Relaxed point defects in Sr4GeSiB4O14 (P-4)

Each is one defect in a periodic cell, named by the atoms that it adds and removes. Nearby atoms may have rearranged, and its site needn't be the most stable one. Unless it was free, the lattice is the bulk crystal's, which may come from another functional.

One O vacancy (B16Ge4O55Si4Sr16, charge +2), loosely relaxed in r2SCAN:
95
Lattice="-7.3191 -7.3191 0 7.3191 -7.3191 0 0 -7.3191 10.1774" pbc="T T T"
B -4.609 -8.281 0.16
B 2.709 -8.279 0.177
B -2.709 -6.36 0.16
B 4.612 -6.363 0.176
O -3.659 -7.321 0.705
O 3.66 -7.32 0.719
O -4.177 -9.68 0.877
O 3.134 -9.688 0.885
O -5.934 -7.911 0.94
O -1.385 -6.73 0.941
O -3.143 -4.962 0.879
O 4.187 -4.953 0.885
O 1.38 -7.917 0.953
O 5.941 -6.723 0.953
O 1.031 -12.048 1.213
O -1.03 -9.913 1.212
O 1.04 -4.742 1.194
O -1.041 -2.579 1.193
Sr -1.211 -12.137 2.435
Sr 1.218 -9.823 2.433
Sr 2.515 -13.462 2.514
Sr -6.119 -9.83 2.474
Sr -2.515 -8.498 2.513
Sr -1.201 -4.814 2.472
Sr 4.811 -8.516 2.573
Sr 2.507 -6.123 2.572
O -2.552 -13.563 3.884
O 2.553 -8.395 3.883
O -4.737 -8.341 3.881
O -2.582 -6.302 3.882
O -0.584 -16.009 4.105
O 0.583 -5.951 4.105
O 0.605 -13.17 4.199
O -4.953 -11.504 4.184
O 4.952 -10.457 4.183
O -0.605 -8.79 4.198
O 2.344 -11.539 4.263
O -2.343 -10.42 4.262
O -0.001 -3.661 4.344
B 6.373 -10.035 4.9
B 0.945 -4.607 4.9
B 1.326 -12.232 5.007
B -1.327 -9.725 5.007
Ge -0.034 -14.66 5.1
Si -3.713 -11.001 5.12
Si 3.714 -10.959 5.122
Ge 0.034 -7.3 5.099
B 2.707 -15.575 5.246
B -2.715 -13.675 5.249
B 4.611 -13.705 5.247
B 2.715 -8.284 5.249
O -3.661 -14.638 5.783
O 3.659 -14.64 5.822
O 1.379 -15.188 6.024
O -1.385 -14.024 6.036
O -3.142 -12.272 5.973
O 4.186 -12.281 5.966
O -4.187 -9.679 5.965
O 3.141 -9.686 5.973
O 1.385 -7.935 6.036
O -1.379 -6.771 6.023
O -1.041 -17.206 6.262
O -6.28 -12.073 6.262
O 1.08 -12.037 6.283
O -1.078 -9.924 6.282
Sr 1.191 -17.141 7.59
Sr -1.216 -12.151 7.627
Sr 6.129 -12.141 7.59
Sr 1.221 -9.81 7.63
Sr -2.508 -15.838 7.689
Sr -4.814 -13.439 7.688
Sr 2.541 -13.458 7.758
Sr -2.541 -8.505 7.753
O -4.736 -15.682 8.969
O 2.573 -15.684 8.985
O -2.582 -13.597 8.969
O 4.747 -13.598 8.984
O 0.597 -20.572 9.236
O -0.597 -16.026 9.235
O 0.591 -13.257 9.221
O -0.591 -8.703 9.22
O 2.356 -18.824 9.305
O -2.355 -17.775 9.304
O 2.368 -11.495 9.295
O -2.368 -10.465 9.294
O 0 -10.98 9.448
O 0 -18.3 9.458
B 0.96 -19.246 10.004
B -0.959 -17.354 10.003
B 0.955 -11.927 10.007
B -0.956 -10.033 10.006
Si -3.656 -18.296 10.175
Ge 0.001 -14.64 10.172
Si -3.663 -10.984 10.176
Ge 0 -7.32 10.171

One O vacancy (B16Ge4O55Si4Sr16, charge +1, atomic moments summing to 0.8 μB), loosely relaxed in r2SCAN:
95
Lattice="-7.3191 -7.3191 0 7.3191 -7.3191 0 0 -7.3191 10.1774" pbc="T T T"
Ge 0.002 -14.626 0.014
B -4.597 -8.291 0.186
B 2.733 -8.252 0.164
B -2.709 -6.378 0.187
B 4.63 -6.337 0.184
O 3.67 -7.29 0.723
O -3.628 -7.354 0.751
O -4.169 -9.682 0.892
O 3.173 -9.665 0.857
O 1.397 -7.905 0.935
O -3.146 -4.96 0.891
O 4.204 -4.932 0.887
O -5.93 -7.898 0.96
O -1.367 -6.719 0.951
O 5.954 -6.691 0.978
O 1.032 -12.054 1.197
O -1.031 -9.892 1.172
O 1.047 -4.722 1.187
O -1.035 -2.572 1.194
Sr 1.267 -9.843 2.4
Sr 2.522 -13.47 2.531
Sr -1.204 -12.061 2.48
Sr -6.113 -9.81 2.489
Sr -1.194 -4.797 2.497
Sr -2.426 -8.541 2.617
Sr 4.814 -8.491 2.576
Sr 2.512 -6.084 2.591
O -2.573 -13.536 3.907
O 2.582 -8.364 3.854
O -4.736 -8.332 3.896
O -2.591 -6.305 3.869
O -0.603 -15.954 4.108
O -0.373 -9.628 4.108
O 0.633 -5.814 4.146
O 0.592 -13.141 4.195
O -4.996 -11.447 4.197
O 4.936 -10.423 4.186
O 2.365 -11.55 4.264
O -2.477 -10.535 4.288
O -0.023 -3.592 4.359
B 6.354 -9.987 4.908
Ge 0.009 -7.358 4.85
B 0.939 -4.553 4.911
B 1.324 -12.203 5.002
B -1.294 -10.077 4.995
Ge -0.049 -14.616 5.11
Si 3.712 -10.949 5.137
B 4.657 -13.741 5.243
Si -3.792 -11.005 5.188
B 2.664 -8.245 5.228
B 2.699 -15.56 5.262
B -2.749 -13.664 5.269
O -3.675 -14.646 5.792
O 3.659 -14.627 5.827
O 1.364 -15.148 6.033
O -3.221 -12.291 6.031
O 4.212 -12.261 5.978
O -4.233 -9.65 6.004
O 3.111 -9.688 5.979
O 1.352 -7.902 5.952
O -1.358 -6.794 5.954
O -1.407 -13.998 6.052
O -1.067 -17.158 6.269
O -6.261 -11.96 6.291
O 1.083 -12.029 6.285
O -1.202 -10.067 6.325
Sr 6.152 -12.153 7.541
Sr 1.171 -17.093 7.597
Sr 1.175 -9.778 7.564
Sr -2.538 -15.836 7.689
Sr -4.855 -13.441 7.665
Sr 2.564 -13.423 7.749
Sr -1.235 -12.168 7.665
Sr -2.516 -8.512 7.714
O -4.747 -15.685 8.995
O 2.603 -15.651 8.972
O -2.611 -13.615 8.995
O 4.775 -13.58 8.991
O 0.595 -20.571 9.233
O -0.595 -16.005 9.211
O 0.601 -13.246 9.218
O -0.599 -8.682 9.233
O 2.361 -18.817 9.301
O -2.356 -17.766 9.284
O 2.375 -11.485 9.292
O -2.353 -10.468 9.292
O 0 -18.295 9.433
O 0.017 -10.956 9.439
B 0.957 -19.242 9.992
B -0.962 -17.346 9.975
B 0.969 -11.904 10
B -0.947 -10.022 10.006
Si -3.649 -18.284 10.172
Ge 0.009 -14.631 10.168
Si -3.65 -10.984 10.17

One Sr vacancy (B16Ge4O56Si4Sr15, charge -2), loosely relaxed in r2SCAN:
95
Lattice="-7.3191 -7.3191 0 7.3191 -7.3191 0 0 -7.3191 10.1774" pbc="T T T"
Si -3.663 -10.97 0.016
Ge -0.017 -7.322 0.028
B -4.638 -8.209 0.138
B -2.775 -6.324 0.147
B 2.706 -8.283 0.179
B 4.6 -6.359 0.177
O -3.689 -7.294 0.663
O 3.647 -7.315 0.739
O -3.093 -4.948 0.797
O -4.177 -9.697 0.897
O 3.15 -9.686 0.859
O -5.953 -7.979 0.87
O 5.931 -6.739 0.934
O 4.19 -4.959 0.883
O 1.375 -7.937 0.961
O -1.392 -6.723 0.955
O 0.982 -12.028 1.154
O -1.061 -9.878 1.188
O 1.025 -4.73 1.205
O -1.058 -2.577 1.179
Sr -1.135 -12.157 2.489
Sr 1.241 -9.925 2.488
Sr -6.113 -9.775 2.495
Sr -1.28 -4.823 2.497
Sr 4.819 -8.52 2.593
Sr -2.638 -8.379 2.611
Sr 2.499 -6.116 2.603
O -2.578 -13.612 3.876
O 2.605 -8.38 3.876
O -4.709 -8.519 3.968
O -2.345 -6.339 4
O -0.588 -16.018 4.143
O 0.627 -13.254 4.119
O -0.606 -8.712 4.124
O -4.953 -11.507 4.228
O 2.357 -11.492 4.24
O -2.368 -10.454 4.204
O 4.951 -10.458 4.212
O 0.608 -5.943 4.16
O -0.003 -3.664 4.348
O 0.002 -10.992 4.356
B 1.009 -11.963 4.877
B -0.954 -10.044 4.896
B 6.366 -10.032 4.914
B 0.956 -4.607 4.917
Ge 0.045 -14.615 5.055
Si -3.65 -10.974 5.1
Si 3.652 -11.001 5.089
Ge -0.042 -7.325 5.079
B -2.698 -13.691 5.249
B 2.709 -8.283 5.249
B 2.724 -15.612 5.289
B 4.663 -13.712 5.315
O 3.677 -14.651 5.835
O -3.663 -14.638 5.806
O -1.369 -14.066 6.017
O -3.116 -12.292 5.954
O 4.201 -12.282 5.988
O 3.157 -9.688 5.981
O 1.377 -7.929 6.001
O 1.391 -15.236 6.055
O -4.145 -9.736 6.069
O -1.342 -6.775 6.167
O -1.037 -17.228 6.284
O 1.048 -12.079 6.279
O -6.291 -12.041 6.291
O -1.036 -9.911 6.275
Sr 1.197 -17.141 7.585
Sr -1.187 -12.144 7.56
Sr 6.113 -12.125 7.594
Sr 1.198 -9.829 7.558
Sr -2.51 -15.83 7.677
Sr -4.824 -13.435 7.669
Sr 2.5 -13.437 7.674
Sr -2.503 -8.529 7.684
O -4.74 -15.678 8.934
O -2.585 -13.59 8.939
O 2.574 -15.666 8.985
O 4.714 -13.595 8.983
O 0.566 -20.568 9.184
O -0.601 -16.001 9.218
O 0.597 -13.264 9.245
O -0.605 -8.694 9.212
O 2.362 -18.799 9.251
O -2.384 -17.774 9.283
O 2.362 -11.508 9.307
O -2.367 -10.44 9.264
O -0.021 -18.273 9.413
O -0.003 -10.978 9.439
B 0.92 -19.229 10
B -0.969 -17.333 10.005
B 0.95 -11.926 10.011
B -0.964 -10.02 9.986
Si -3.663 -10.988 10.144
Ge -7.309 -14.625 10.163

One Si vacancy (B16Ge4O56Si3Sr16, charge -4), relaxed in r2SCAN:
95
Lattice="-7.3191 -7.3191 0 7.3191 -7.3191 0 0 -7.3191 10.1774" pbc="T T T"
B 3.066 -8.405 0.114
B 4.619 -6.302 0.13
B -4.644 -8.302 0.152
Ge -0.022 -7.308 0.164
B -2.774 -6.274 0.275
O -3.718 -7.42 0.732
O 3.628 -7.186 0.672
O -4.234 -9.753 0.915
O -6.009 -7.962 0.865
O 5.935 -6.786 0.862
O 4.255 -4.919 0.864
O 3.115 -9.424 0.963
O -1.462 -6.803 1.011
O -3.107 -5.144 1.011
O 0.977 -12.035 1.163
O -1.109 -9.912 1.206
O 1.092 -4.713 1.245
O -1.022 -2.649 1.192
O 1.039 -7.686 1.452
Sr 2.521 -13.354 2.433
Sr -1.15 -12.158 2.427
Sr 1.283 -9.837 2.357
Sr -1.271 -4.855 2.448
Sr -6.15 -9.823 2.468
Sr 4.785 -8.568 2.491
Sr -2.521 -8.503 2.571
Sr 2.497 -6.158 2.594
O -2.555 -13.618 3.895
O -4.753 -8.362 3.895
O 2.635 -8.39 3.922
O -2.601 -6.294 3.917
O -0.607 -16.015 4.131
O 0.616 -13.276 4.126
O -0.607 -8.717 4.142
O -4.953 -11.505 4.181
O 2.377 -11.512 4.23
O -2.372 -10.485 4.151
O 4.951 -10.458 4.224
O 0.589 -5.942 4.154
O 0.022 -10.992 4.313
O -0.011 -3.664 4.352
B 0.968 -11.938 4.902
B -0.935 -10.054 4.877
B 6.358 -10.032 4.919
B 0.94 -4.619 4.912
Ge 0.007 -14.643 5.089
Si -3.655 -10.987 5.058
Si 3.662 -10.981 5.115
Ge 0.005 -7.341 5.088
B 2.707 -15.612 5.264
B -2.7 -13.681 5.266
B 4.606 -13.71 5.275
B 2.729 -8.27 5.281
O 3.651 -14.654 5.838
O -3.649 -14.625 5.844
O -3.125 -12.27 5.95
O -4.178 -9.697 5.944
O -1.361 -14.029 6.049
O 4.181 -12.277 5.997
O 3.158 -9.695 6.012
O 1.398 -7.929 6.02
O -1.383 -6.734 6.026
O 1.374 -15.257 6.05
O -1.05 -9.963 6.236
O -1.036 -17.209 6.285
O -6.27 -12.057 6.269
O 1.027 -12.077 6.275
Sr 6.153 -12.131 7.584
Sr 1.177 -9.824 7.598
Sr 1.278 -17.176 7.736
Sr -2.481 -15.788 7.739
Sr 2.493 -13.466 7.714
Sr -1.267 -12.113 7.706
Sr -2.456 -8.577 7.71
Sr -4.786 -13.356 7.823
O -0.342 -8.325 8.672
O 4.718 -13.526 8.934
O -4.703 -15.742 8.959
O 2.659 -15.631 8.985
O -2.58 -13.634 9.028
O 0.553 -20.502 9.196
O 2.151 -18.803 9.187
O -2.453 -17.713 9.244
O -2.124 -10.357 9.201
O -0.546 -15.988 9.29
O 0.608 -13.288 9.315
O 2.379 -11.561 9.308
O -0.145 -18.287 9.443
O 0.082 -10.991 9.504
B 1.034 -19.187 9.915
B -0.96 -17.316 10.018
B 1.009 -11.956 10.047
Ge -0.002 -7.308 10.006
B -1.117 -10.38 10.065
Si 3.657 -10.974 10.168

One Si vacancy (B16Ge4O56Si3Sr16, charge -3, atomic moments summing to 0.8 μB), loosely relaxed in r2SCAN:
95
Lattice="-7.3191 -7.3191 0 7.3191 -7.3191 0 0 -7.3191 10.1774" pbc="T T T"
Ge 0.001 -7.319 0.031
B -4.61 -8.317 0.168
B 2.752 -8.293 0.219
B -2.746 -6.348 0.219
B 4.613 -6.323 0.168
O -3.621 -7.458 0.72
O 3.624 -7.183 0.72
O -4.243 -9.737 0.891
O 3.083 -9.453 0.928
O -5.929 -7.889 0.939
O 5.932 -6.751 0.937
O -3.083 -5.187 0.927
O 4.245 -4.903 0.891
O 1.332 -7.815 1.046
O -1.335 -6.82 1.04
O 0.936 -12.099 1.171
O -1.082 -9.903 1.202
O 1.083 -4.737 1.203
O -0.936 -2.539 1.17
Sr 1.257 -9.855 2.378
Sr -1.252 -4.785 2.379
Sr 2.533 -13.378 2.457
Sr -1.184 -12.146 2.481
Sr -6.132 -9.815 2.48
Sr 4.785 -8.579 2.459
Sr -2.497 -8.51 2.599
Sr 2.497 -6.129 2.6
O -2.579 -13.603 3.902
O -4.738 -8.356 3.901
O 2.581 -8.361 3.908
O -2.579 -6.277 3.906
O -0.612 -16.011 4.128
O 0.615 -13.267 4.127
O -0.582 -8.703 4.134
O 0.586 -5.935 4.135
O -4.947 -11.496 4.197
O 2.373 -11.506 4.2
O -2.37 -10.463 4.197
O 4.949 -10.452 4.2
O 0.012 -10.979 4.339
O -0.008 -3.661 4.34
B 0.962 -11.931 4.902
B -0.939 -10.03 4.905
B 6.36 -10.029 4.903
B 0.943 -4.61 4.907
Ge 0.001 -14.638 5.085
Si -3.658 -10.979 5.09
Si 3.66 -10.979 5.084
Ge 0.002 -7.319 5.088
B 2.709 -15.599 5.27
B -2.707 -13.679 5.271
B 4.609 -13.698 5.267
B 2.712 -8.26 5.269
O -3.66 -14.627 5.837
O 3.662 -14.65 5.834
O 1.372 -15.251 6.046
O -1.371 -14.027 6.045
O -3.129 -12.267 5.974
O 4.176 -12.267 5.977
O -4.188 -9.691 5.973
O 3.145 -9.689 5.978
O 1.385 -7.903 6.041
O -1.384 -6.736 6.038
O -1.036 -17.219 6.272
O -6.276 -12.061 6.269
O 1.038 -12.058 6.272
O -1.04 -9.899 6.266
Sr 6.133 -12.143 7.574
Sr 1.191 -9.816 7.576
Sr 1.253 -17.177 7.713
Sr -2.495 -15.826 7.692
Sr 2.494 -13.452 7.69
Sr -1.25 -12.106 7.713
Sr -4.78 -13.374 7.801
Sr -2.537 -8.584 7.797
O -4.733 -15.717 8.971
O 2.534 -15.575 9.005
O -2.533 -13.704 9.004
O 4.736 -13.561 8.971
O 0.505 -20.619 9.136
O -0.496 -8.649 9.125
O 2.13 -18.862 9.248
O -0.568 -16.027 9.235
O 0.572 -13.25 9.235
O -2.128 -10.415 9.245
O -2.418 -17.714 9.282
O 2.42 -11.566 9.282
O -0.143 -18.337 9.454
O 0.146 -10.941 9.456
B 0.971 -19.205 9.955
B -1 -17.348 10.006
B 1.003 -11.931 10.006
B -0.973 -10.082 9.957
Ge 0.002 -7.32 10.141
Si 3.66 -10.979 10.176

One B vacancy (B15Ge4O56Si4Sr16, charge -3), loosely relaxed in r2SCAN:
95
Lattice="-7.3191 -7.3191 0 7.3191 -7.3191 0 0 -7.3191 10.1774" pbc="T T T"
Ge 0.002 -14.632 0.016
Si -3.65 -10.976 0.043
Ge 0.007 -7.334 0.056
B -4.584 -8.274 0.178
B 2.714 -8.309 0.202
B -2.702 -6.356 0.18
B 4.612 -6.366 0.189
O -3.657 -7.302 0.745
O 3.655 -7.329 0.745
O -3.116 -4.952 0.848
O -4.163 -9.667 0.904
O 3.147 -9.691 0.883
O -5.926 -7.94 0.92
O 5.931 -6.726 0.949
O 4.196 -4.968 0.888
O 1.384 -7.954 0.997
O -1.379 -6.727 0.992
O 1.053 -12.045 1.15
O -1.004 -9.882 1.177
O -1.052 -2.559 1.215
O 1.015 -4.689 1.267
Sr -1.251 -4.78 2.546
Sr 2.473 -13.398 2.647
Sr -1.211 -12.13 2.595
Sr 1.229 -9.904 2.592
Sr -6.114 -9.791 2.57
Sr -2.487 -8.554 2.63
Sr 2.488 -6.111 2.605
Sr 4.828 -8.512 2.651
O 0.357 -13.684 3.569
O 2.792 -11.328 3.732
O -2.825 -10.612 3.748
O -2.669 -13.644 3.87
O -4.705 -8.33 3.875
O 2.561 -8.296 3.908
O -2.533 -6.328 3.911
O 0.533 -5.952 4.147
O -0.589 -16.095 4.234
O -0.528 -8.627 4.182
O -5.112 -11.602 4.288
O -0.142 -10.926 4.325
O 5.065 -10.388 4.302
O -0.024 -3.693 4.43
Ge 0.016 -14.58 4.978
Si -3.738 -11.014 4.97
Si 3.681 -10.96 4.98
B 6.365 -10.022 4.981
B -0.594 -9.897 4.99
B 0.913 -4.647 4.952
B 2.708 -15.579 5.239
B -2.717 -13.679 5.241
Ge 0.002 -7.266 5.18
B 4.589 -13.666 5.27
B 2.716 -8.279 5.274
O -3.653 -14.641 5.85
O 3.667 -14.649 5.823
O -3.141 -12.254 5.905
O 4.153 -12.269 5.906
O -4.182 -9.71 5.915
O 3.129 -9.687 5.909
O 1.38 -15.211 5.981
O -1.382 -14.035 5.967
O 1.393 -7.895 6.092
O -1.4 -6.703 6.106
O -6.347 -12.139 6.34
O -0.981 -9.751 6.286
O -1.009 -17.244 6.382
O 1.016 -12.051 6.73
Sr 1.215 -17.139 7.542
Sr -1.13 -12.107 7.478
Sr 6.075 -12.12 7.6
Sr 1.256 -9.914 7.578
Sr -2.48 -15.824 7.67
Sr -4.788 -13.441 7.691
Sr 2.457 -13.422 7.665
Sr -2.519 -8.509 7.685
O -4.677 -15.68 8.982
O 2.567 -15.712 9.008
O -2.545 -13.616 8.988
O 4.743 -13.612 8.995
O 0.592 -20.581 9.213
O -0.578 -16.005 9.228
O -0.593 -8.696 9.24
O 2.387 -18.808 9.257
O -2.372 -17.772 9.305
O 0.622 -13.264 9.343
O -2.363 -10.436 9.293
O 0.008 -18.288 9.411
O 2.364 -11.498 9.38
O -0.013 -10.983 9.492
B 0.951 -19.242 9.981
B -0.931 -17.336 10
B -0.949 -10.023 10.02
B 0.947 -11.922 10.059
Si -3.653 -10.974 10.165

One B vacancy (B15Ge4O56Si4Sr16, charge -2, atomic moments summing to 0.8 μB), loosely relaxed in r2SCAN:
95
Lattice="-7.3191 -7.3191 0 7.3191 -7.3191 0 0 -7.3191 10.1774" pbc="T T T"
Ge 0.002 -14.613 0.028
Si -3.655 -10.973 0.019
Ge 0.007 -7.321 0.034
B -4.587 -8.269 0.184
B 2.708 -8.289 0.195
B -2.706 -6.353 0.181
B 4.599 -6.349 0.189
O -3.645 -7.312 0.748
O 3.658 -7.325 0.747
O -3.123 -4.951 0.848
O -4.182 -9.674 0.889
O 3.131 -9.679 0.868
O -5.926 -7.932 0.927
O 5.924 -6.697 0.944
O 4.177 -4.961 0.883
O 1.38 -7.932 0.983
O -1.371 -6.706 0.97
O 1.052 -12.044 1.153
O -1.005 -9.884 1.186
O 1.018 -4.711 1.217
O -1.046 -2.57 1.203
Sr -1.254 -4.791 2.539
Sr 2.479 -13.41 2.641
Sr -1.196 -12.118 2.62
Sr 1.231 -9.909 2.585
Sr -6.123 -9.795 2.555
Sr -2.486 -8.555 2.638
Sr 4.829 -8.515 2.644
Sr 2.491 -6.116 2.602
O 0.361 -13.675 3.587
O 2.791 -11.335 3.733
O -2.747 -10.607 3.819
O -2.662 -13.645 3.877
O -4.709 -8.348 3.888
O 2.563 -8.305 3.905
O -2.526 -6.342 3.918
O 0.536 -5.971 4.126
O -0.59 -16.107 4.215
O -0.524 -8.704 4.224
O -5.094 -11.596 4.267
O 5.07 -10.396 4.298
O -0.021 -3.703 4.41
O -0.021 -10.986 4.508
B 0.924 -4.643 4.936
Ge 0.004 -14.608 4.966
Si -3.732 -11.013 4.986
Si 3.687 -10.962 4.973
B 6.367 -10.034 4.969
B -0.562 -9.925 5.081
B -2.714 -13.692 5.246
Ge 0 -7.279 5.165
B 2.708 -15.59 5.251
B 4.595 -13.679 5.275
B 2.72 -8.287 5.27
O -3.64 -14.661 5.85
O 3.665 -14.653 5.838
O -3.151 -12.262 5.925
O 4.134 -12.276 5.911
O -4.187 -9.71 5.93
O 3.105 -9.705 5.912
O 1.375 -15.191 5.994
O -1.368 -14.02 5.977
O 1.39 -7.894 6.086
O -1.396 -6.714 6.103
O -6.341 -12.14 6.32
O -1.003 -17.246 6.37
O -0.961 -9.775 6.37
O 0.989 -12.042 6.567
Sr 1.212 -17.133 7.541
Sr -1.25 -12.097 7.53
Sr 6.076 -12.114 7.591
Sr 1.247 -9.799 7.628
Sr -2.472 -15.837 7.673
Sr -4.795 -13.437 7.683
Sr 2.503 -13.446 7.677
Sr -2.521 -8.502 7.706
O -4.685 -15.665 8.984
O 2.56 -15.67 8.994
O -2.559 -13.608 8.983
O 4.708 -13.593 8.985
O 0.588 -20.574 9.21
O -0.579 -16.002 9.229
O -0.594 -8.68 9.25
O 2.381 -18.805 9.252
O -2.37 -17.765 9.303
O 0.603 -13.253 9.263
O 2.364 -11.493 9.315
O -2.369 -10.431 9.292
O 0.005 -18.284 9.415
O -0.014 -10.974 9.453
B 0.946 -19.238 9.983
B -0.929 -17.335 10.007
B 0.938 -11.92 10.022
B -0.954 -10.012 10.011
Si -3.664 -10.973 10.165

One Ge vacancy (B16Ge3O56Si4Sr16, charge -4), loosely relaxed in r2SCAN:
95
Lattice="-7.3191 -7.3191 0 7.3191 -7.3191 0 0 -7.3191 10.1774" pbc="T T T"
Ge 0.001 -7.318 -0.001
B 2.695 -8.349 0.128
B 4.811 -6.742 0.143
B -2.693 -6.287 0.129
Si -3.659 -10.975 0.229
B -4.809 -7.91 0.152
O 3.619 -7.406 0.678
O -3.624 -7.223 0.682
O 3.133 -9.729 0.768
O -3.116 -4.9 0.766
O 1.359 -7.959 0.946
O -1.358 -6.681 0.948
O -5.837 -7.844 1.005
O 5.832 -6.798 1.002
O -3.227 -12.162 1.189
O 0.96 -12.037 1.172
O -4.097 -9.767 1.16
O -1.031 -9.837 1.237
O 1.033 -4.8 1.244
O -0.948 -2.594 1.181
Sr -1.211 -12.244 2.404
Sr 1.21 -9.871 2.43
Sr -6.092 -9.715 2.421
Sr -1.207 -4.769 2.434
Sr 2.412 -13.45 2.472
Sr 4.903 -8.504 2.476
Sr -2.57 -8.509 2.552
Sr 2.574 -6.129 2.555
O -2.55 -13.634 3.944
O 2.618 -8.382 3.883
O -4.761 -8.323 3.942
O -2.616 -6.256 3.882
O -0.587 -8.696 4.071
O 0.593 -5.939 4.076
O -0.608 -16.005 4.186
O 0.613 -13.27 4.187
O -4.952 -11.507 4.209
O 2.372 -11.502 4.196
O 4.95 -10.453 4.197
O -2.362 -10.446 4.209
O 0.002 -10.996 4.323
O 0.001 -3.642 4.328
B 0.96 -11.921 4.923
B -0.953 -10.038 4.871
B 6.362 -10.035 4.924
B 0.957 -4.599 4.875
Ge 0.002 -7.319 5.031
Ge 0.002 -14.637 5.144
Si -3.657 -10.976 5.087
Si 3.661 -10.979 5.089
B 2.72 -15.592 5.301
B -2.716 -13.682 5.302
B 4.603 -13.678 5.253
B 2.718 -8.276 5.254
O 3.676 -14.636 5.85
O -3.675 -14.638 5.85
O -3.128 -12.272 5.964
O 4.185 -12.267 5.981
O -4.188 -9.683 5.967
O 3.136 -9.689 5.98
O 1.369 -7.926 5.991
O -1.367 -6.709 5.987
O 1.38 -15.229 6.103
O -1.376 -14.048 6.102
O -6.31 -12.08 6.234
O -0.999 -9.872 6.23
O -1.061 -17.252 6.294
O 1.063 -12.019 6.294
Sr 1.194 -17.211 7.622
Sr -1.193 -12.066 7.624
Sr -2.556 -15.847 7.745
Sr 2.553 -13.428 7.745
Sr 6.133 -12.231 7.708
Sr 1.184 -9.727 7.7
Sr -4.921 -13.416 7.766
Sr -2.401 -8.546 7.754
O 2.517 -15.672 8.935
O -2.519 -13.606 8.936
O -4.727 -15.589 9
O 4.722 -13.693 8.997
O -2.507 -10.562 8.961
O -4.904 -11.43 9.052
O 0.519 -20.474 9.168
O -0.639 -15.991 9.225
O 0.639 -13.276 9.231
O -0.538 -8.811 9.174
O -2.414 -17.764 9.408
O 2.415 -11.515 9.413
O -0.089 -18.254 9.488
O 0.092 -11.014 9.501
B 0.62 -19.435 10.01
B -1.029 -17.335 10.045
Si -3.672 -10.982 9.95
B -0.572 -9.825 10.038
B 1.033 -11.945 10.051

One Ge vacancy (B16Ge3O56Si4Sr16, charge -3, atomic moments summing to 0.9 μB), loosely relaxed in r2SCAN:
95
Lattice="-7.3191 -7.3191 0 7.3191 -7.3191 0 0 -7.3191 10.1774" pbc="T T T"
B 2.666 -8.325 0.128
B -4.677 -8.159 0.134
B 4.785 -6.76 0.102
B -2.676 -6.324 0.133
Si -3.705 -10.877 0.171
O 3.592 -7.36 0.661
O -3.618 -7.234 0.687
O 3.165 -9.702 0.779
O -4.259 -9.492 0.846
O -5.886 -7.814 0.846
O -3.087 -4.898 0.782
O 1.364 -7.961 0.943
O -1.346 -6.703 0.952
O 5.761 -6.709 1.001
O -1.014 -9.829 1.212
O -0.952 -2.596 1.2
O 1.032 -11.955 1.271
O 1.024 -4.779 1.256
O -3.346 -11.804 1.394
Sr -1.204 -12.19 2.39
Sr -6.112 -9.739 2.446
Sr 2.442 -13.445 2.478
Sr 1.228 -9.833 2.486
Sr 4.897 -8.48 2.488
Sr -1.204 -4.792 2.457
Sr -2.54 -8.517 2.551
Sr 2.582 -6.093 2.565
O -2.533 -13.628 3.937
O 2.638 -8.362 3.891
O -4.746 -8.343 3.904
O -2.602 -6.271 3.879
O -0.578 -8.693 4.079
O 0.608 -5.942 4.105
O -0.593 -16.019 4.168
O 0.623 -13.268 4.173
O -4.952 -11.506 4.225
O 2.386 -11.505 4.203
O 4.964 -10.457 4.202
O -2.355 -10.441 4.211
O 0.007 -10.995 4.329
O 0.018 -3.657 4.342
B 0.967 -11.923 4.918
B 6.367 -10.054 4.921
B -0.947 -10.041 4.876
B 0.971 -4.617 4.901
Ge 0.001 -14.636 5.116
Si -3.646 -10.981 5.086
Si 3.673 -10.981 5.092
Ge 0.009 -7.324 5.052
B 2.717 -15.598 5.275
B -2.701 -13.677 5.295
B 4.608 -13.684 5.251
B 2.736 -8.273 5.262
O 3.663 -14.634 5.825
O -3.659 -14.63 5.851
O -3.12 -12.274 5.964
O 4.202 -12.27 5.982
O -4.189 -9.682 5.951
O 3.146 -9.688 5.975
O 1.384 -7.918 6.006
O -1.372 -6.726 6
O 1.381 -15.244 6.065
O -1.364 -14.049 6.093
O -0.998 -9.876 6.234
O -1.039 -17.273 6.293
O -6.29 -12.095 6.272
O 1.061 -12.022 6.29
Sr 1.201 -17.213 7.601
Sr -1.201 -12.068 7.624
Sr -2.512 -15.864 7.7
Sr 2.524 -13.429 7.717
Sr 6.146 -12.267 7.72
Sr 1.165 -9.731 7.676
Sr -2.462 -8.585 7.712
Sr -4.853 -13.445 7.781
O -2.788 -10.67 8.794
O 2.488 -15.678 8.936
O -4.656 -15.63 8.91
O -2.499 -13.63 8.943
O 4.695 -13.701 8.968
O -0.605 -16.023 9.206
O -0.655 -8.858 9.163
O 2.212 -18.86 9.336
O 0.633 -13.271 9.253
O 0.588 -20.56 9.364
O -2.402 -17.791 9.396
O 2.407 -11.526 9.408
O -0.068 -18.312 9.476
O 0.069 -11.011 9.51
B -0.991 -17.365 10.029
Si -3.728 -11.008 10.016
B 0.907 -19.328 10.052
B 1.005 -11.961 10.062
B -0.578 -9.833 10.062
Ge -0.001 -14.66 10.169
